Relaxed surfaces of SrMg4Ga2 (Cmmm)

Miller indices refer to the conventional cell with roughly a = 4.6 Å, b = 16.1 Å, c = 4.6 Å. A slab's termination, or an adsorbate's site, needn't be the most stable one. Unless it was free, the lattice is the bulk crystal's, which may come from another functional.

A (131) slab (8 Ga, 16 Mg and 4 Sr atoms), relaxed in r2SCAN:
28
Lattice="6.4435 0 0 -1.611 9.3499 0 0 0 24.975" pbc="T T F"
Ga 3.178 2.137 7.883
Mg 0.002 9.248 8.187
Mg 3.178 9.281 8.254
Sr -0.023 3.225 8.418
Mg 4.81 6.618 8.441
Mg 1.607 6.596 8.474
Ga 3.216 4.373 8.864
Ga 0.019 0.592 10.385
Mg 0 7.689 11.005
Mg 3.221 7.71 11.013
Sr 3.218 1.637 11.202
Mg 1.62 4.924 11.177
Mg 4.822 4.945 11.193
Ga -0.002 2.745 11.776
Ga 1.613 8.27 13.199
Sr 0.004 0.028 13.773
Mg -0.009 6.092 13.798
Mg 3.232 6.07 13.782
Mg 1.61 3.326 13.97
Mg 4.833 3.305 13.962
Ga 3.202 1.073 14.59
Ga 4.838 6.642 16.111
Mg 0.004 4.419 16.501
Mg 3.245 4.397 16.534
Sr 1.633 7.79 16.557
Mg 4.876 1.734 16.721
Mg 1.609 1.767 16.788
Ga 4.876 8.878 17.092

A (041) slab (8 Ga, 16 Mg and 4 Sr atoms), relaxed in r2SCAN:
28
Lattice="4.5562 0 0 -2.2781 12.1287 0 0 0 26.1084" pbc="T T F"
Mg -0.001 3.276 7.789
Mg -0.001 0.112 7.971
Ga -0.003 5.946 8.214
Sr 2.277 8.577 8.556
Ga -0.003 11.082 8.919
Mg 2.277 4.952 9.207
Mg 2.278 1.754 9.35
Mg 0 6.791 10.807
Mg -0.001 3.639 10.887
Ga 0.002 9.601 10.905
Sr 2.278 12.108 11.563
Ga 2.279 2.544 12.076
Mg 2.278 8.539 12.186
Mg 2.278 5.338 12.47
Mg 0 10.214 13.639
Mg 0 7.013 13.922
Ga 2.277 0.879 14.033
Sr 0.001 3.444 14.546
Ga 2.276 5.951 15.203
Mg 2.279 11.913 15.221
Mg 2.278 8.761 15.301
Mg 2.278 1.669 16.759
Mg 0.001 10.6 16.902
Ga 2.281 4.47 17.19
Sr 0.001 6.975 17.552
Ga 2.281 9.606 17.895
Mg 0.001 3.311 18.137
Mg 0.001 0.147 18.319

A (151) slab (20 Ga, 40 Mg and 10 Sr atoms), relaxed in r2SCAN:
70
Lattice="11.4688 0 0 -1.8099 12.7592 0 0 0 26.7549" pbc="T T F"
Sr 0.036 0.035 7.97
Mg 2.11 8.468 8.545
Mg 3.163 2.03 8.556
Mg 2.516 5.275 8.576
Mg 1.763 11.701 8.566
Ga -0.207 9.905 8.73
Ga 0.764 3.208 8.753
Mg 5.966 0.828 9.022
Mg 5.427 4.083 9.042
Mg 4.915 7.209 9.014
Mg 4.6 10.451 9.06
Ga 6.608 12.356 9.06
Ga 7.383 5.97 9.224
Sr 8.822 2.885 9.96
Sr 7.916 9.27 9.951
Mg 0.204 4.969 10.729
Mg -0.225 8.068 10.736
Ga 9.197 6.187 10.821
Ga 8.274 12.577 10.903
Mg 0.676 1.714 11.032
Mg -0.688 11.327 10.982
Mg 3.619 0.514 11.332
Ga 5.684 2.444 11.272
Mg 3.093 3.707 11.259
Mg 2.715 6.899 11.324
Ga 4.786 8.806 11.298
Mg 2.207 10.073 11.255
Sr 6.011 5.727 12.341
Sr 5.139 12.111 12.288
Mg 9.41 4.569 13.099
Mg 8.938 7.791 13.065
Mg 9.84 1.396 13.225
Ga 7.367 2.685 13.168
Ga 6.47 9.079 13.175
Mg 8.496 10.987 13.183
Mg 0.427 6.568 13.53
Ga 2.9 5.28 13.587
Mg -0.039 9.736 13.572
Ga 1.988 11.645 13.58
Mg 1.329 0.174 13.69
Mg 0.857 3.395 13.656
Sr 4.257 2.237 14.414
Sr 3.318 8.612 14.466
Mg 7.553 1.065 15.431
Mg 6.648 7.451 15.423
Mg 7.174 4.257 15.496
Ga 4.583 5.52 15.483
Mg 6.251 10.65 15.5
Ga 3.671 11.918 15.457
Mg 9.592 6.25 15.723
Mg 9.146 9.396 15.773
Ga 1.071 1.778 15.934
Ga 0.184 8.146 15.852
Mg 10.063 2.996 16.026
Mg 8.682 12.656 16.019
Sr 1.446 5.079 16.795
Sr 0.542 11.453 16.804
Ga 2.884 1.995 17.531
Mg 5.352 0.755 17.741
Mg 4.84 3.882 17.713
Mg 4.302 7.136 17.733
Ga 1.849 8.368 17.695
Mg 3.857 10.272 17.695
Ga 9.503 4.757 18.002
Ga 8.665 10.818 18.025
Mg 7.751 2.689 18.179
Mg 7.104 5.934 18.199
Mg 6.694 9.023 18.189
Mg 6.348 12.256 18.21
Sr 10.231 7.929 18.785

A (010) slab (4 Ga, 8 Mg and 2 Sr atoms), relaxed in r2SCAN:
14
Lattice="4.5562 0 0 0 4.5563 0 0 0 29.1619" pbc="T T F"
Mg 0 0 7.803
Mg 2.278 2.278 7.797
Ga 0 2.278 9.294
Sr 2.278 0 10.586
Ga 0 2.278 11.808
Mg 2.278 2.278 13.442
Mg 0 0 13.455
Mg 2.278 0 15.707
Mg 0 2.278 15.72
Ga 2.278 2.278 17.354
Sr 0 0 18.576
Ga 2.278 2.278 19.868
Mg 2.278 0 21.358
Mg 0 2.278 21.364
